Relaxed crystal structures

Bi2O3 (Pnma), relaxed in r2SCAN:
{"group": "Pnma", "cell": {"a": 6.198, "b": 3.588, "c": 13.777}, "sites": [["Bi", "4c", 0.738, 0.25, 0.5694], ["Bi", "4c", 0.2333, 0.25, 0.185], ["O", "4c", 0.0504, 0.25, 0.3794], ["O", "4c", 0.3557, 0.25, 0.5619], ["O", "4c", 0.1335, 0.25, 0.7761]]}

Bi2O3 (Cmcm), relaxed in r2SCAN:
{"group": "Cmcm", "cell": {"a": 3.49, "b": 11.316, "c": 7.835}, "sites": [["Bi", "4a", 0, 0, 0], ["Bi", "4c", 0, 0.2603, 0.25], ["O", "4c", 0, 0.8896, 0.25], ["O", "8f", 0, 0.6428, 0.4521]]}

Bi2O3 (C2/c), relaxed in r2SCAN:
{"group": "C2/c", "cell": {"a": 6.727, "b": 4.019, "c": 11.762, "beta": 88.56}, "sites": [["Bi", "8f", 0.3393, 0.9653, 0.3724], ["O", "8f", 0.3363, 0.9698, 0.5674], ["O", "4e", 0, 0.0873, 0.25]]}

La2O3 (I-43d), relaxed in r2SCAN:
{"group": "I-43d", "cell": {"a": 8.601}, "sites": [["La", "16c", 0.0212, 0.0212, 0.0212], ["O", "24d", 0.2118, 0, 0.25]]}

Bi2O3 (C2/c), relaxed in r2SCAN:
{"group": "C2/c", "cell": {"a": 12.532, "b": 8.046, "c": 6.716, "beta": 87.47}, "sites": [["Bi", "8f", 0.1117, 0.1438, 0.0991], ["Bi", "8f", 0.136, 0.3681, 0.6015], ["O", "4e", 0, 0.3162, 0.25], ["O", "4e", 0, 0.9638, 0.25], ["O", "8f", 0.1738, 0.4173, 0.9419], ["O", "8f", 0.1943, 0.1737, 0.3742]]}
